Relaxed structures: F-43m BeTe(111)A on Cmcm La3TaO7(110)

8 cells of BeTe(111)A on 2 of La3TaO7(110), with [10-1] along [001]; the film is strained by −2.6% and −2.9% in the plane and +1.2% along its normal. The learned potential PET-MAD placed the film on the substrate, for up to three pairs of terminations. DFT then relaxed up to 6 Å on each side of the interface, with the rest of the substrate held and the rest of the film rigid, and the same atoms of each slab alone.

The interface (56 Be, 36 La, 84 O, 12 Ta and 56 Te atoms), relaxed in r2SCAN+rVV10:
244
Lattice="0 7.7489 0 -13.4709 0 0 0 0 53.76" pbc="T T F"
La -12.542 7.46 6.655
La -5.806 7.46 6.655
O -7.102 5.897 6.943
O -0.366 5.897 6.943
O -7.123 1.553 7.145
O -0.387 1.553 7.145
La -9.271 2.221 7.188
La -2.535 2.221 7.188
O -10.286 0.122 7.455
O -3.55 0.122 7.455
O -10.578 4.067 7.524
O -3.842 4.067 7.524
La -7.648 5.717 9.128
La -0.913 5.717 9.128
O -12.449 7.399 9.075
O -5.714 7.399 9.075
O -10.97 1.979 9.196
O -4.234 1.979 9.196
O -8.654 3.411 9.248
O -1.919 3.411 9.248
Ta -10.69 3.961 9.418
Ta -3.955 3.961 9.418
Ta -10.513 0.047 9.456
Ta -3.777 0.047 9.456
La -6.746 1.91 9.536
La -0.011 1.91 9.536
O -8.613 0.313 9.725
O -1.878 0.313 9.725
O -12.562 4.203 9.654
O -5.826 4.203 9.654
O -10.191 5.848 9.748
O -3.456 5.848 9.748
O -10.864 0.252 11.374
O -4.128 0.252 11.374
O -10.579 3.675 11.427
O -3.843 3.675 11.427
O -7.368 5.85 11.526
O -0.632 5.85 11.526
O -7.106 1.937 11.873
O -0.371 1.937 11.873
La -11.779 5.812 12.068
La -5.043 5.812 12.068
La -8.416 0 12.524
La -1.681 0 12.524
La -8.416 3.875 12.524
La -1.681 3.875 12.524
La -11.789 1.937 12.98
La -5.054 1.937 12.98
O -9.726 5.812 13.175
O -2.991 5.812 13.175
O -9.511 1.937 13.494
O -2.776 1.937 13.494
O -12.675 4.141 13.709
O -5.939 4.141 13.709
O -12.675 7.482 13.709
O -5.939 7.482 13.709
O -13.321 1.937 15.241
O -6.585 1.937 15.241
O -8.247 4.141 15.265
O -1.511 4.141 15.265
O -8.247 7.482 15.265
O -1.511 7.482 15.265
La -10.105 5.812 15.479
La -3.369 5.812 15.479
Ta -13.048 0 15.645
Ta -6.312 0 15.645
Ta -13.048 3.875 15.645
Ta -6.312 3.875 15.645
La -9.255 1.937 15.812
La -2.52 1.937 15.812
O -11.113 0.267 16.026
O -4.378 0.267 16.026
O -11.113 3.608 16.026
O -4.378 3.608 16.026
O -12.775 5.812 16.05
O -6.039 5.812 16.05
O -13.421 0.267 17.582
O -6.685 0.267 17.582
O -13.421 3.608 17.582
O -6.685 3.608 17.582
O -9.849 5.812 17.797
O -3.113 5.812 17.797
O -9.633 1.937 18.116
O -2.898 1.937 18.116
La -7.571 5.812 18.311
La -0.835 5.812 18.311
La -10.944 0 18.767
La -4.208 0 18.767
La -10.944 3.875 18.767
La -4.208 3.875 18.767
La -7.581 1.937 19.223
La -0.846 1.937 19.223
O -12.314 5.778 19.532
O -5.591 5.763 19.527
O -11.999 1.984 19.799
O -5.273 1.986 19.801
O -8.643 7.512 19.823
O -1.897 7.529 19.783
O -8.551 4.139 19.882
O -1.784 4.184 19.91
O -4.052 7.446 21.342
O -2.388 1.998 21.438
O -9.133 1.96 21.471
O -10.782 7.423 21.467
O -10.757 4.194 21.635
O -4.04 4.166 21.573
Ta -2.05 0.008 21.753
O -0.157 0.356 21.838
Ta -8.844 3.872 21.781
Ta -2.137 3.905 21.802
La -12.577 5.854 21.791
La -5.801 5.854 21.799
Ta -8.765 7.735 21.814
O -6.877 0.338 21.868
La -11.674 1.823 22.148
La -4.926 1.807 22.156
O -6.882 3.554 22.207
O -0.169 3.564 22.226
O -8.401 5.819 22.182
O -1.689 5.872 22.196
O -2.719 0.277 23.538
O -9.313 0.142 23.653
O -9.104 3.782 23.763
O -2.409 3.895 23.785
O -5.501 5.628 24.449
La -9.942 5.851 24.376
O -12.251 1.818 24.473
O -5.556 1.832 24.504
O -12.284 5.523 24.482
La -3.114 6.059 24.493
La -0.257 3.51 24.608
La -6.96 3.569 24.597
Be -5.672 5.957 25.949
Be -5.363 1.582 25.979
Be -11.997 1.72 25.951
Be -12.327 5.608 26.049
Be -8.843 7.704 26.853
Te -11.073 3.712 26.978
Te -7.82 5.625 27.008
Te -1.085 5.678 27.048
Te -1.04 1.546 27.053
Be -2.159 3.558 27.138
Te -4.476 3.714 27.09
Te -11.178 7.553 27.082
Te -4.319 7.554 27.072
Te -7.713 1.871 27.165
Be -11.191 3.702 29.389
Be -7.786 1.778 29.548
Be -1.053 1.762 29.469
Be -4.458 3.696 29.522
Be -7.813 5.644 29.519
Be -1.067 5.633 29.532
Be -4.448 7.564 29.479
Be -11.167 7.574 29.554
Te -10.053 1.785 30.348
Te -13.401 3.697 30.347
Te -10.059 5.615 30.343
Te -3.308 1.754 30.352
Te -6.685 3.72 30.382
Te -3.315 5.635 30.359
Te -13.412 7.572 30.365
Te -6.676 7.571 30.367
Be -10.042 1.761 32.793
Be -3.307 1.761 32.793
Be -13.41 3.698 32.793
Be -6.675 3.698 32.793
Be -10.042 5.635 32.793
Be -3.307 5.635 32.793
Be -13.41 7.572 32.793
Be -6.675 7.572 32.793
Te -12.285 1.762 33.648
Te -5.55 1.762 33.648
Te -8.917 3.699 33.648
Te -2.182 3.699 33.648
Te -12.285 5.636 33.648
Te -5.55 5.636 33.648
Te -8.917 7.574 33.648
Te -2.182 7.574 33.648
Be -12.287 1.761 36.092
Be -5.552 1.761 36.092
Be -8.92 3.698 36.092
Be -2.184 3.698 36.092
Be -12.287 5.635 36.092
Be -5.552 5.635 36.092
Be -8.92 7.572 36.092
Be -2.184 7.572 36.092
Te -7.795 1.762 36.947
Te -1.059 1.762 36.947
Te -11.163 3.699 36.947
Te -4.427 3.699 36.947
Te -7.795 5.636 36.947
Te -1.059 5.636 36.947
Te -11.163 7.574 36.947
Te -4.427 7.574 36.947
Be -7.797 1.761 39.391
Be -1.062 1.761 39.391
Be -11.165 3.698 39.391
Be -4.429 3.698 39.391
Be -7.797 5.635 39.391
Be -1.062 5.635 39.391
Be -11.165 7.572 39.391
Be -4.429 7.572 39.391
Te -10.04 1.762 40.245
Te -3.305 1.762 40.245
Te -13.408 3.699 40.245
Te -6.672 3.699 40.245
Te -10.04 5.636 40.245
Te -3.305 5.636 40.245
Te -13.408 7.574 40.245
Te -6.672 7.574 40.245
Be -10.042 1.761 42.689
Be -3.307 1.761 42.689
Be -13.41 3.698 42.689
Be -6.675 3.698 42.689
Be -10.042 5.635 42.689
Be -3.307 5.635 42.689
Be -13.41 7.572 42.689
Be -6.675 7.572 42.689
Te -12.295 1.775 43.503
Te -5.56 1.753 43.53
Te -2.159 3.712 43.535
Te -12.296 5.627 43.53
Te -5.559 5.649 43.503
Te -8.895 7.586 43.535
Te -8.911 3.704 43.568
Te -2.175 7.578 43.568
Be -12.296 1.821 45.848
Be -5.561 5.696 45.848
Be -2.172 3.817 45.933
Be -8.908 7.691 45.933
Be -5.644 1.725 45.998
Be -8.869 3.546 46.017
Be -12.379 5.599 45.998
Be -2.134 7.42 46.017
Be -3.214 1.759 46.674
Be -9.95 5.633 46.674
Te -4.474 3.733 46.933
Te -11.209 7.608 46.933
Te -7.793 1.702 47.025
Te -0.996 1.699 47.017
Te -7.732 5.574 47.017
Te -1.058 5.577 47.025
Te -11.205 3.646 47.097
Te -4.47 7.521 47.097

The strained slab of F-43m BeTe(111)A alone (56 Be and 56 Te atoms), relaxed in r2SCAN+rVV10:
112
Lattice="0 7.7489 0 -13.4709 0 0 0 0 33.6" pbc="T T F"
Be -5.611 1.663 6.714
Be -12.345 1.885 6.715
Be -2.052 3.711 6.712
Be -12.346 5.536 6.715
Be -5.611 5.76 6.714
Be -8.788 7.586 6.712
Te -1.139 1.618 6.773
Te -7.875 1.93 6.773
Te -10.979 3.711 6.776
Te -4.42 3.711 6.847
Te -7.876 5.493 6.773
Te -1.14 5.803 6.774
Te -11.156 7.585 6.847
Te -4.244 7.585 6.776
Be -7.791 1.777 9.239
Be -1.055 1.769 9.239
Be -11.152 3.71 9.241
Be -7.79 5.644 9.239
Be -1.054 5.651 9.239
Be -4.416 7.585 9.241
Be -4.42 3.71 9.35
Be -11.156 7.584 9.349
Te -10.024 1.783 10.139
Te -3.288 1.763 10.139
Te -13.397 3.71 10.119
Te -6.674 3.71 10.139
Te -10.023 5.637 10.139
Te -3.287 5.658 10.139
Te -13.408 7.585 10.139
Te -6.662 7.585 10.119
Be -10.031 1.771 12.568
Be -3.296 1.771 12.568
Be -13.399 3.708 12.568
Be -6.664 3.708 12.568
Be -10.031 5.645 12.568
Be -3.296 5.645 12.568
Be -13.399 7.582 12.568
Be -6.664 7.582 12.568
Te -12.274 1.772 13.422
Te -5.539 1.772 13.422
Te -8.906 3.709 13.422
Te -2.171 3.709 13.422
Te -12.274 5.646 13.422
Te -5.539 5.646 13.422
Te -8.906 7.584 13.422
Te -2.171 7.584 13.422
Be -12.276 1.771 15.866
Be -5.541 1.771 15.866
Be -8.909 3.708 15.866
Be -2.173 3.708 15.866
Be -12.276 5.645 15.866
Be -5.541 5.645 15.866
Be -8.909 7.582 15.866
Be -2.173 7.582 15.866
Te -7.784 1.772 16.721
Te -1.048 1.772 16.721
Te -11.152 3.709 16.721
Te -4.416 3.709 16.721
Te -7.784 5.646 16.721
Te -1.048 5.646 16.721
Te -11.152 7.584 16.721
Te -4.416 7.584 16.721
Be -7.786 1.771 19.165
Be -1.051 1.771 19.165
Be -11.154 3.708 19.165
Be -4.418 3.708 19.165
Be -7.786 5.645 19.165
Be -1.051 5.645 19.165
Be -11.154 7.582 19.165
Be -4.418 7.582 19.165
Te -10.029 1.772 20.02
Te -3.294 1.772 20.02
Te -13.397 3.709 20.02
Te -6.661 3.709 20.02
Te -10.029 5.646 20.02
Te -3.294 5.646 20.02
Te -13.397 7.584 20.02
Te -6.661 7.584 20.02
Be -10.031 1.771 22.464
Be -3.296 1.771 22.464
Be -13.399 3.708 22.464
Be -6.664 3.708 22.464
Be -10.031 5.645 22.464
Be -3.296 5.645 22.464
Be -13.399 7.582 22.464
Be -6.664 7.582 22.464
Te -12.284 1.785 23.277
Te -5.55 1.763 23.305
Te -8.9 3.714 23.343
Te -2.148 3.722 23.31
Te -12.285 5.637 23.305
Te -5.548 5.66 23.277
Te -8.884 7.596 23.31
Te -2.164 7.588 23.343
Be -12.285 1.831 25.622
Be -5.55 5.706 25.622
Be -2.161 3.827 25.707
Be -8.897 7.701 25.707
Be -5.633 1.735 25.772
Be -8.858 3.556 25.791
Be -12.368 5.61 25.772
Be -2.123 7.431 25.791
Be -3.203 1.769 26.448
Be -9.939 5.643 26.448
Te -4.463 3.743 26.708
Te -11.198 7.618 26.708
Te -7.782 1.712 26.799
Te -0.985 1.709 26.791
Te -7.721 5.584 26.791
Te -1.046 5.587 26.799
Te -11.194 3.656 26.872
Te -4.458 7.531 26.872

The interface (56 Be, 36 La, 84 O, 12 Ta and 56 Te atoms), relaxed in r2SCAN+rVV10:
244
Lattice="0 7.7489 0 -13.4709 0 0 0 0 56" pbc="T T F"
O -11.168 1.428 6.575
O -4.432 1.428 6.575
La -12.294 0.002 7.583
La -5.559 0.002 7.583
La -9.464 2.03 7.835
La -2.728 2.03 7.835
O -7.25 1.352 8.216
O -0.514 1.352 8.216
O -10.121 7.594 8.618
O -3.386 7.594 8.618
O -9.819 4.165 8.727
O -3.084 4.165 8.727
O -10.868 1.977 10.049
O -4.133 1.977 10.049
O -12.438 7.422 10.08
O -5.702 7.422 10.08
O -12.45 4.251 10.244
O -5.714 4.251 10.244
La -7.663 5.769 10.269
La -0.927 5.769 10.269
Ta -10.497 0.011 10.524
Ta -3.762 0.011 10.524
La -6.824 1.972 10.534
La -0.088 1.972 10.534
Ta -10.549 3.9 10.475
Ta -3.813 3.9 10.475
O -8.585 0.261 10.921
O -1.85 0.261 10.921
O -10.226 5.852 10.92
O -3.49 5.852 10.92
O -8.544 3.628 10.983
O -1.809 3.628 10.983
O -10.893 0.291 12.426
O -4.158 0.291 12.426
O -10.804 3.633 12.449
O -4.069 3.633 12.449
O -7.34 5.842 12.475
O -0.605 5.842 12.475
O -7.106 1.937 12.889
O -0.371 1.937 12.889
La -11.779 5.812 13.084
La -5.043 5.812 13.084
La -8.416 0 13.54
La -1.681 0 13.54
La -8.416 3.875 13.54
La -1.681 3.875 13.54
La -11.789 1.937 13.996
La -5.054 1.937 13.996
O -9.726 5.812 14.191
O -2.991 5.812 14.191
O -9.511 1.937 14.51
O -2.776 1.937 14.51
O -12.675 4.141 14.726
O -5.939 4.141 14.726
O -12.675 7.482 14.726
O -5.939 7.482 14.726
O -13.321 1.937 16.257
O -6.585 1.937 16.257
O -8.247 4.141 16.281
O -1.511 4.141 16.281
O -8.247 7.482 16.281
O -1.511 7.482 16.281
La -10.105 5.812 16.495
La -3.369 5.812 16.495
Ta -13.048 0 16.662
Ta -6.312 0 16.662
Ta -13.048 3.875 16.662
Ta -6.312 3.875 16.662
La -9.255 1.937 16.828
La -2.52 1.937 16.828
O -11.113 0.267 17.043
O -4.378 0.267 17.043
O -11.113 3.608 17.043
O -4.378 3.608 17.043
O -12.775 5.812 17.067
O -6.039 5.812 17.067
O -13.421 0.267 18.598
O -6.685 0.267 18.598
O -13.421 3.608 18.598
O -6.685 3.608 18.598
O -9.849 5.812 18.813
O -3.113 5.812 18.813
O -9.633 1.937 19.133
O -2.898 1.937 19.133
La -7.571 5.812 19.327
La -0.835 5.812 19.327
La -10.944 0 19.783
La -4.208 0 19.783
La -10.944 3.875 19.783
La -4.208 3.875 19.783
La -7.581 1.937 20.24
La -0.846 1.937 20.24
O -12.295 5.772 20.507
O -5.558 5.767 20.478
O -8.631 7.527 20.837
O -1.886 7.515 20.811
O -12.005 1.968 20.856
O -5.283 1.992 20.853
O -8.415 4.185 20.972
O -1.706 4.181 20.952
O -4.088 7.469 22.299
O -9.13 1.988 22.449
O -2.416 1.977 22.428
O -10.811 7.447 22.446
O -10.769 4.13 22.476
O -4.043 4.127 22.488
Ta -8.778 0.008 22.829
Ta -8.878 3.883 22.849
Ta -2.141 3.869 22.827
La -12.588 5.808 22.803
La -5.833 5.826 22.767
Ta -2.081 7.737 22.78
O -6.88 0.366 22.929
O -0.19 0.362 22.902
La -11.697 1.832 23.111
La -4.955 1.833 23.097
O -1.728 5.854 23.244
O -0.212 3.495 23.337
O -8.443 5.863 23.254
O -6.92 3.546 23.39
O -2.843 0.257 24.523
O -9.4 0.313 24.599
O -9.211 3.889 24.795
O -2.464 3.859 24.78
O -12.176 5.152 25.135
O -5.443 5.445 25.157
La -3.24 5.994 25.494
La -10.077 6.072 25.464
La -7.075 4.007 25.73
La -0.336 3.789 25.751
Te -12.428 0.775 26.464
Te -4.78 1.826 26.813
O -8.394 5.531 27.006
O -1.597 5.346 27.064
Be -8.203 5.767 28.435
Be -1.571 5.574 28.509
Be -11.774 0.078 28.605
Be -4.959 0.176 28.687
Be -4.921 3.429 28.73
Be -1.567 1.778 29.335
Be -11.68 3.8 29.417
Te -5.956 5.683 29.359
Be -8.367 1.783 29.458
Te -12.835 5.793 29.593
Te -9.514 7.562 29.574
Te -2.73 7.553 29.623
Te -2.736 3.735 29.717
Te -9.386 3.838 29.693
Te -12.784 1.822 29.893
Te -6.124 1.795 29.994
Be -6.056 5.672 31.986
Be -2.72 3.735 32.147
Be -12.816 5.68 32.096
Be -9.458 7.599 32.088
Be -2.721 7.594 32.101
Be -9.444 3.736 32.164
Be -12.817 1.8 32.272
Be -6.088 1.794 32.326
Te -10.576 1.796 33.003
Te -3.841 1.796 33.003
Te -7.209 3.733 33.003
Te -0.473 3.733 33.003
Te -10.576 5.67 33.003
Te -3.841 5.67 33.003
Te -7.209 7.607 33.003
Te -0.473 7.607 33.003
Be -10.574 1.794 35.447
Be -3.839 1.794 35.447
Be -7.207 3.732 35.447
Be -0.471 3.732 35.447
Be -10.574 5.669 35.447
Be -3.839 5.669 35.447
Be -7.207 7.606 35.447
Be -0.471 7.606 35.447
Te -8.331 1.796 36.302
Te -1.596 1.796 36.302
Te -11.699 3.733 36.302
Te -4.963 3.733 36.302
Te -8.331 5.67 36.302
Te -1.596 5.67 36.302
Te -11.699 7.607 36.302
Te -4.963 7.607 36.302
Be -8.329 1.794 38.746
Be -1.594 1.794 38.746
Be -11.697 3.732 38.746
Be -4.961 3.732 38.746
Be -8.329 5.669 38.746
Be -1.594 5.669 38.746
Be -11.697 7.606 38.746
Be -4.961 7.606 38.746
Te -12.821 1.796 39.6
Te -6.086 1.796 39.6
Te -9.454 3.733 39.6
Te -2.718 3.733 39.6
Te -12.821 5.67 39.6
Te -6.086 5.67 39.6
Te -9.454 7.607 39.6
Te -2.718 7.607 39.6
Be -12.819 1.794 42.044
Be -6.084 1.794 42.044
Be -9.452 3.732 42.044
Be -2.716 3.732 42.044
Be -12.819 5.669 42.044
Be -6.084 5.669 42.044
Be -9.452 7.606 42.044
Be -2.716 7.606 42.044
Te -10.576 1.796 42.899
Te -3.841 1.796 42.899
Te -7.209 3.733 42.899
Te -0.473 3.733 42.899
Te -10.576 5.67 42.899
Te -3.841 5.67 42.899
Te -7.209 7.607 42.899
Te -0.473 7.607 42.899
Be -10.579 1.799 45.325
Be -3.822 1.8 45.339
Be -0.485 3.719 45.34
Be -7.221 3.756 45.339
Be -10.557 5.675 45.339
Be -3.844 5.673 45.325
Be -7.22 7.593 45.34
Be -0.485 7.63 45.339
Te -8.321 1.801 46.189
Te -1.601 1.801 46.177
Te -4.974 3.724 46.193
Te -11.708 3.751 46.19
Te -8.336 5.676 46.177
Te -1.585 5.676 46.189
Te -11.71 7.598 46.193
Te -4.972 7.626 46.19
Be -11.459 0.288 48.542
Be -8.832 1.8 48.539
Be -11.46 3.314 48.542
Be -4.723 4.163 48.542
Be -2.097 5.674 48.539
Be -4.725 7.189 48.542
Be -1.6 1.802 48.597
Be -8.335 5.677 48.597
Te -12.866 1.802 49.642
Te -2.708 3.704 49.642
Te -9.443 3.774 49.638
Te -6.13 5.676 49.642
Te -9.444 7.579 49.642
Te -2.708 7.648 49.638

The strained slab of F-43m BeTe(111)A alone (56 Be and 56 Te atoms), relaxed in r2SCAN+rVV10:
112
Lattice="0 7.7489 0 -13.4709 0 0 0 0 38.4" pbc="T T F"
Te -4.713 1.863 7.962
Te -11.512 5.694 7.957
Be -4.927 0.31 9.761
Be -4.946 3.4 9.771
Be -11.69 4.151 9.766
Be -11.69 7.237 9.766
Te -12.589 1.819 10.538
Be -1.417 1.829 10.457
Be -8.145 5.695 10.48
Be -8.304 1.82 10.631
Te -5.847 5.714 10.55
Be -1.562 5.698 10.616
Te -2.729 3.715 10.894
Te -9.467 3.809 10.882
Te -9.466 7.58 10.884
Te -2.723 7.687 10.886
Te -6.083 1.835 11.19
Te -12.819 5.693 11.202
Be -12.739 1.807 13.211
Be -6.003 5.684 13.217
Be -9.403 3.739 13.363
Be -2.666 3.75 13.369
Be -9.403 7.623 13.364
Be -2.667 7.613 13.364
Be -6.041 1.805 13.524
Be -12.776 5.68 13.531
Te -10.525 1.805 14.223
Te -3.79 1.805 14.223
Te -7.158 3.742 14.223
Te -0.422 3.742 14.223
Te -10.525 5.68 14.223
Te -3.79 5.68 14.223
Te -7.158 7.617 14.223
Te -0.422 7.617 14.223
Be -10.523 1.804 16.667
Be -3.788 1.804 16.667
Be -7.156 3.741 16.667
Be -0.42 3.741 16.667
Be -10.523 5.679 16.667
Be -3.788 5.679 16.667
Be -7.156 7.616 16.667
Be -0.42 7.616 16.667
Te -8.28 1.805 17.522
Te -1.545 1.805 17.522
Te -11.648 3.742 17.522
Te -4.913 3.742 17.522
Te -8.28 5.68 17.522
Te -1.545 5.68 17.522
Te -11.648 7.617 17.522
Te -4.913 7.617 17.522
Be -8.278 1.804 19.966
Be -1.543 1.804 19.966
Be -11.646 3.741 19.966
Be -4.91 3.741 19.966
Be -8.278 5.679 19.966
Be -1.543 5.679 19.966
Be -11.646 7.616 19.966
Be -4.91 7.616 19.966
Te -12.771 1.805 20.82
Te -6.035 1.805 20.82
Te -9.403 3.742 20.82
Te -2.667 3.742 20.82
Te -12.771 5.68 20.82
Te -6.035 5.68 20.82
Te -9.403 7.617 20.82
Te -2.667 7.617 20.82
Be -12.768 1.804 23.264
Be -6.033 1.804 23.264
Be -9.401 3.741 23.264
Be -2.665 3.741 23.264
Be -12.768 5.679 23.264
Be -6.033 5.679 23.264
Be -9.401 7.616 23.264
Be -2.665 7.616 23.264
Te -10.525 1.805 24.119
Te -3.79 1.805 24.119
Te -7.158 3.742 24.119
Te -0.422 3.742 24.119
Te -10.525 5.68 24.119
Te -3.79 5.68 24.119
Te -7.158 7.617 24.119
Te -0.422 7.617 24.119
Be -10.528 1.808 26.546
Be -3.793 5.683 26.546
Be -3.771 1.81 26.559
Be -0.434 3.728 26.56
Be -7.17 3.765 26.559
Be -10.506 5.684 26.559
Be -7.169 7.603 26.56
Be -0.435 7.64 26.559
Te -8.27 1.811 27.409
Te -1.55 1.811 27.397
Te -4.923 3.734 27.413
Te -11.657 3.761 27.41
Te -8.285 5.685 27.397
Te -1.534 5.685 27.409
Te -11.659 7.608 27.413
Te -4.921 7.636 27.41
Be -11.408 0.298 29.762
Be -8.782 1.809 29.759
Be -1.549 1.812 29.817
Be -11.409 3.324 29.762
Be -4.672 4.172 29.762
Be -8.284 5.686 29.817
Be -2.046 5.684 29.759
Be -4.674 7.198 29.762
Te -12.815 1.811 30.862
Te -2.657 3.714 30.862
Te -9.392 3.783 30.858
Te -6.079 5.686 30.862
Te -9.393 7.588 30.862
Te -2.657 7.658 30.858

The interface (56 Be, 36 La, 84 O, 12 Ta and 56 Te atoms), relaxed in r2SCAN+rVV10:
244
Lattice="0 7.7489 0 -13.4709 0 0 0 0 57.6" pbc="T T F"
O -11.256 6.614 7.008
O -4.521 6.614 7.008
La -9.476 5.746 7.936
La -2.741 5.746 7.936
La -12.337 7.738 8.42
La -5.601 7.738 8.42
O -7.397 6.452 8.647
O -0.661 6.452 8.647
O -10.229 7.333 9.464
O -3.493 7.333 9.464
O -9.849 4.261 9.561
O -3.114 4.261 9.561
O -12.527 7.537 10.933
O -5.792 7.537 10.933
O -11 1.951 10.961
O -4.265 1.951 10.961
O -12.48 4.189 11.108
O -5.745 4.189 11.108
La -7.606 5.791 11.051
La -0.87 5.791 11.051
Ta -10.561 3.84 11.317
Ta -3.826 3.84 11.317
Ta -10.531 0.029 11.359
Ta -3.796 0.029 11.359
La -6.874 2.006 11.493
La -0.139 2.006 11.493
O -8.619 0.316 11.694
O -1.884 0.316 11.694
O -8.582 3.607 11.835
O -1.847 3.607 11.835
O -10.322 5.845 11.785
O -3.586 5.845 11.785
O -10.881 0.274 13.278
O -4.146 0.274 13.278
O -10.819 3.614 13.293
O -4.083 3.614 13.293
O -7.341 5.863 13.359
O -0.605 5.863 13.359
O -7.106 1.937 13.737
O -0.371 1.937 13.737
La -11.779 5.812 13.931
La -5.043 5.812 13.931
La -8.416 0 14.387
La -1.681 0 14.387
La -8.416 3.875 14.387
La -1.681 3.875 14.387
La -11.789 1.937 14.844
La -5.054 1.937 14.844
O -9.726 5.812 15.038
O -2.991 5.812 15.038
O -9.511 1.937 15.358
O -2.776 1.937 15.358
O -12.675 4.141 15.573
O -5.939 4.141 15.573
O -12.675 7.482 15.573
O -5.939 7.482 15.573
O -13.321 1.937 17.104
O -6.585 1.937 17.104
O -8.247 4.141 17.128
O -1.511 4.141 17.128
O -8.247 7.482 17.128
O -1.511 7.482 17.128
La -10.105 5.812 17.343
La -3.369 5.812 17.343
Ta -13.048 0 17.509
Ta -6.312 0 17.509
Ta -13.048 3.875 17.509
Ta -6.312 3.875 17.509
La -9.255 1.937 17.675
La -2.52 1.937 17.675
O -11.113 0.267 17.89
O -4.378 0.267 17.89
O -11.113 3.608 17.89
O -4.378 3.608 17.89
O -12.775 5.812 17.914
O -6.039 5.812 17.914
O -13.421 0.267 19.445
O -6.685 0.267 19.445
O -13.421 3.608 19.445
O -6.685 3.608 19.445
O -9.849 5.812 19.661
O -3.113 5.812 19.661
O -9.633 1.937 19.98
O -2.898 1.937 19.98
La -7.571 5.812 20.175
La -0.835 5.812 20.175
La -10.944 0 20.631
La -4.208 0 20.631
La -10.944 3.875 20.631
La -4.208 3.875 20.631
La -7.581 1.937 21.087
La -0.846 1.937 21.087
O -12.318 5.765 21.424
O -5.583 5.765 21.424
O -12.016 2.005 21.639
O -5.281 2.005 21.639
O -8.566 7.486 21.695
O -1.83 7.486 21.695
O -8.472 4.146 21.801
O -1.736 4.146 21.801
O -10.78 7.482 23.108
O -4.044 7.482 23.108
O -9.03 1.965 23.235
O -2.294 1.965 23.234
O -10.722 4.15 23.44
O -3.987 4.15 23.44
La -12.441 5.878 23.644
La -5.705 5.878 23.644
Ta -8.793 7.671 23.65
Ta -2.057 7.671 23.65
Ta -8.821 3.866 23.708
Ta -2.086 3.866 23.708
O -6.893 0.314 23.863
O -0.158 0.314 23.863
La -11.707 1.871 23.937
La -4.971 1.871 23.937
O -8.397 5.815 24.088
O -1.661 5.815 24.088
O -6.823 3.663 24.201
O -0.088 3.663 24.201
O -9.637 0.406 25.337
O -2.902 0.406 25.337
O -9.079 3.349 25.653
O -2.344 3.349 25.653
O -12.013 2.349 26.35
O -5.277 2.349 26.35
La -6.982 3.702 26.601
La -0.246 3.702 26.602
La -9.991 1.665 27.071
La -3.256 1.665 27.071
Te -11.532 6.055 27.908
Te -4.796 6.054 27.908
O -8.022 2.381 28.215
O -1.287 2.38 28.215
Be -8.117 2.293 29.676
Be -1.381 2.293 29.676
Be -11.483 4.432 29.847
Be -4.747 4.432 29.848
Be -11.559 7.675 29.873
Be -4.823 7.675 29.872
Te -10.457 2.193 30.558
Te -3.722 2.193 30.558
Be -8.116 6.1 30.606
Be -1.381 6.1 30.606
Te -6.991 0.34 30.815
Te -0.256 0.34 30.815
Te -6.952 4.131 30.853
Te -0.216 4.131 30.853
Te -10.351 6.071 31.145
Te -3.615 6.07 31.146
Be -10.376 2.19 33.175
Be -3.641 2.189 33.175
Be -6.984 0.266 33.277
Be -0.248 0.266 33.277
Be -6.98 4.128 33.304
Be -0.245 4.128 33.304
Be -10.355 6.069 33.481
Be -3.619 6.069 33.481
Te -9.23 0.259 34.164
Te -2.495 0.259 34.164
Te -12.598 2.196 34.164
Te -5.862 2.196 34.164
Te -9.23 4.133 34.164
Te -2.495 4.133 34.164
Te -12.598 6.07 34.164
Te -5.862 6.07 34.164
Be -9.232 0.257 36.608
Be -2.497 0.257 36.608
Be -12.6 2.195 36.608
Be -5.864 2.195 36.608
Be -9.232 4.132 36.608
Be -2.497 4.132 36.608
Be -12.6 6.069 36.608
Be -5.864 6.069 36.608
Te -11.475 0.259 37.463
Te -4.74 0.259 37.463
Te -8.107 2.196 37.463
Te -1.372 2.196 37.463
Te -11.475 4.133 37.463
Te -4.74 4.133 37.463
Te -8.107 6.07 37.463
Te -1.372 6.07 37.463
Be -11.477 0.257 39.907
Be -4.742 0.257 39.907
Be -8.11 2.195 39.907
Be -1.374 2.195 39.907
Be -11.477 4.132 39.907
Be -4.742 4.132 39.907
Be -8.11 6.069 39.907
Be -1.374 6.069 39.907
Te -6.985 0.259 40.762
Te -0.249 0.259 40.762
Te -10.353 2.196 40.762
Te -3.617 2.196 40.762
Te -6.985 4.133 40.762
Te -0.249 4.133 40.762
Te -10.353 6.07 40.762
Te -3.617 6.07 40.762
Be -6.987 0.257 43.206
Be -0.252 0.257 43.206
Be -10.355 2.195 43.206
Be -3.619 2.195 43.206
Be -6.987 4.132 43.206
Be -0.252 4.132 43.206
Be -10.355 6.069 43.206
Be -3.619 6.069 43.206
Te -9.23 0.259 44.061
Te -2.495 0.259 44.061
Te -12.598 2.196 44.061
Te -5.862 2.196 44.061
Te -9.23 4.133 44.061
Te -2.495 4.133 44.061
Te -12.598 6.07 44.061
Te -5.862 6.07 44.061
Be -2.483 0.244 46.501
Be -9.218 0.282 46.501
Be -12.595 2.199 46.487
Be -5.882 2.201 46.5
Be -9.219 4.119 46.501
Be -2.482 4.156 46.501
Be -12.617 6.075 46.5
Be -5.859 6.074 46.487
Te -8.103 2.201 47.339
Te -1.367 6.076 47.339
Te -11.465 0.25 47.354
Te -4.731 0.277 47.352
Te -1.382 2.201 47.35
Te -4.729 4.124 47.354
Te -11.466 4.152 47.352
Te -8.118 6.076 47.35
Be -11.716 0.689 49.704
Be -0.871 2.2 49.7
Be -11.714 3.715 49.703
Be -4.98 4.563 49.704
Be -7.606 6.074 49.7
Be -4.979 7.589 49.703
Be -8.104 2.203 49.759
Be -1.368 6.077 49.759
Te -0.26 0.23 50.804
Te -6.996 0.3 50.799
Te -10.309 2.202 50.804
Te -6.995 4.104 50.804
Te -0.26 4.174 50.799
Te -3.573 6.077 50.804
